Relaxed structures from a DFT study of HCHO adsorbed on Al-terminated RuAl(100)

They can include metastable forms and reference structures, such as a clean host or a free molecule. Learned potentials proposed many of the starting structures, and made any amorphous part.

A slab (Al48CH2ORu36), relaxed in rev-vdW-DF2 with the first 48 atoms held:
88
Lattice="10.7907 0 0 -4.1503 9.9606 0 0 0 25" pbc="T T F"
Al 0 0 6
Al 4.15 0.83 6
Al 8.3 1.66 6
Al 1.66 2.49 6
Al 5.81 3.32 6
Al -0.83 4.15 6
Al 3.32 4.98 6
Al 7.471 5.81 6
Al 0.83 6.64 6
Al 4.98 7.471 6
Al -1.66 8.3 6
Al 2.49 9.131 6
Ru 2.075 0.415 7.496
Ru 6.225 1.245 7.496
Ru -0.415 2.075 7.496
Ru 3.735 2.905 7.496
Ru 7.886 3.735 7.496
Ru 1.245 4.565 7.496
Ru 5.395 5.395 7.496
Ru -1.245 6.225 7.496
Ru 2.905 7.056 7.496
Ru 7.055 7.886 7.496
Ru 0.415 8.716 7.496
Ru 4.565 9.546 7.496
Al 0 0 8.993
Al 4.15 0.83 8.993
Al 8.3 1.66 8.993
Al 1.66 2.49 8.993
Al 5.81 3.32 8.993
Al -0.83 4.15 8.993
Al 3.32 4.98 8.993
Al 7.471 5.81 8.993
Al 0.83 6.64 8.993
Al 4.98 7.471 8.993
Al -1.66 8.3 8.993
Al 2.49 9.131 8.993
Ru 2.075 0.415 10.489
Ru 6.225 1.245 10.489
Ru -0.415 2.075 10.489
Ru 3.735 2.905 10.489
Ru 7.886 3.735 10.489
Ru 1.245 4.565 10.489
Ru 5.395 5.395 10.489
Ru -1.245 6.225 10.489
Ru 2.905 7.056 10.489
Ru 7.055 7.886 10.489
Ru 0.415 8.716 10.489
Ru 4.565 9.546 10.489
Al 0.009 0.003 11.972
Al 4.143 0.828 11.97
Al 8.31 1.675 11.983
Al 1.647 2.487 11.977
Al 5.809 3.33 11.972
Al -0.834 4.145 11.977
Al 3.319 4.991 11.976
Al 7.472 5.797 11.977
Al 0.832 6.643 11.975
Al 4.982 7.463 11.97
Al -1.649 8.304 11.976
Al 2.482 9.119 11.981
Ru 2.078 0.416 13.535
Ru 6.242 1.236 13.47
Ru 3.723 2.912 13.528
Ru 1.241 4.567 13.528
Ru 5.395 5.398 13.535
Ru -1.242 6.223 13.528
Ru 7.066 7.876 13.528
Ru 0.443 8.724 13.55
Ru 4.55 9.558 13.471
Ru -0.446 2.065 13.555
Ru 7.888 3.703 13.555
Ru 2.902 7.085 13.55
Al 4.188 0.84 14.782
Al 1.637 2.484 14.795
Al 5.811 3.286 14.779
Al -0.835 4.143 14.808
Al 3.318 5.003 14.794
Al 7.473 5.787 14.795
Al 0.834 6.647 14.806
Al 4.975 7.509 14.782
Al -1.638 8.307 14.794
Al 6.609 9.949 14.78
Al 2.518 9.173 15.011
Al 8.269 1.613 15.068
O 2.824 9.638 16.685
C 7.768 0.866 16.907
H 8.65 0.592 17.521
H 7.176 1.577 17.52

A slab (Al48CH2ORu36), relaxed in rev-vdW-DF2 with the first 48 atoms held:
88
Lattice="10.7907 0 0 -4.1503 9.9606 0 0 0 25" pbc="T T F"
Al 0 0 6
Al 4.15 0.83 6
Al 8.3 1.66 6
Al 1.66 2.49 6
Al 5.81 3.32 6
Al -0.83 4.15 6
Al 3.32 4.98 6
Al 7.471 5.81 6
Al 0.83 6.64 6
Al 4.98 7.471 6
Al -1.66 8.3 6
Al 2.49 9.131 6
Ru 2.075 0.415 7.496
Ru 6.225 1.245 7.496
Ru -0.415 2.075 7.496
Ru 3.735 2.905 7.496
Ru 7.886 3.735 7.496
Ru 1.245 4.565 7.496
Ru 5.395 5.395 7.496
Ru -1.245 6.225 7.496
Ru 2.905 7.056 7.496
Ru 7.055 7.886 7.496
Ru 0.415 8.716 7.496
Ru 4.565 9.546 7.496
Al 0 0 8.993
Al 4.15 0.83 8.993
Al 8.3 1.66 8.993
Al 1.66 2.49 8.993
Al 5.81 3.32 8.993
Al -0.83 4.15 8.993
Al 3.32 4.98 8.993
Al 7.471 5.81 8.993
Al 0.83 6.64 8.993
Al 4.98 7.471 8.993
Al -1.66 8.3 8.993
Al 2.49 9.131 8.993
Ru 2.075 0.415 10.489
Ru 6.225 1.245 10.489
Ru -0.415 2.075 10.489
Ru 3.735 2.905 10.489
Ru 7.886 3.735 10.489
Ru 1.245 4.565 10.489
Ru 5.395 5.395 10.489
Ru -1.245 6.225 10.489
Ru 2.905 7.056 10.489
Ru 7.055 7.886 10.489
Ru 0.415 8.716 10.489
Ru 4.565 9.546 10.489
Al 0.058 0.011 11.948
Al 4.147 0.83 11.961
Al 8.297 1.716 11.967
Al 1.643 2.493 11.976
Al 5.811 3.359 11.987
Al -0.841 4.143 11.987
Al 3.329 4.99 11.984
Al 7.467 5.784 11.997
Al 0.833 6.646 11.979
Al 4.995 7.404 11.973
Al -1.661 8.294 11.977
Al 2.438 9.117 11.963
Ru 4.582 9.534 13.292
Ru 2.095 0.423 13.51
Ru 6.232 1.255 13.476
Ru 3.729 2.917 13.529
Ru 1.238 4.566 13.532
Ru -1.245 6.223 13.538
Ru 7.025 7.876 13.543
Ru -0.463 2.048 13.604
Ru 7.887 3.69 13.606
Ru 5.389 5.433 13.611
Ru 2.932 7.102 13.552
Ru 0.416 8.723 13.558
Al -4.134 9.935 14.739
Al 4.175 0.845 14.787
Al 1.653 2.481 14.79
Al 5.8 3.306 14.807
Al -0.831 4.155 14.824
Al 3.307 5.011 14.804
Al 7.474 5.803 14.823
Al 0.855 6.654 14.793
Al -1.68 8.306 14.787
Al 8.247 1.435 14.934
Al 2.518 9.186 14.851
Al 4.948 7.595 15.035
O 3.603 9.873 16.219
C 4.521 8.788 16.71
H 5.407 9.291 17.147
H 3.994 8.312 17.555
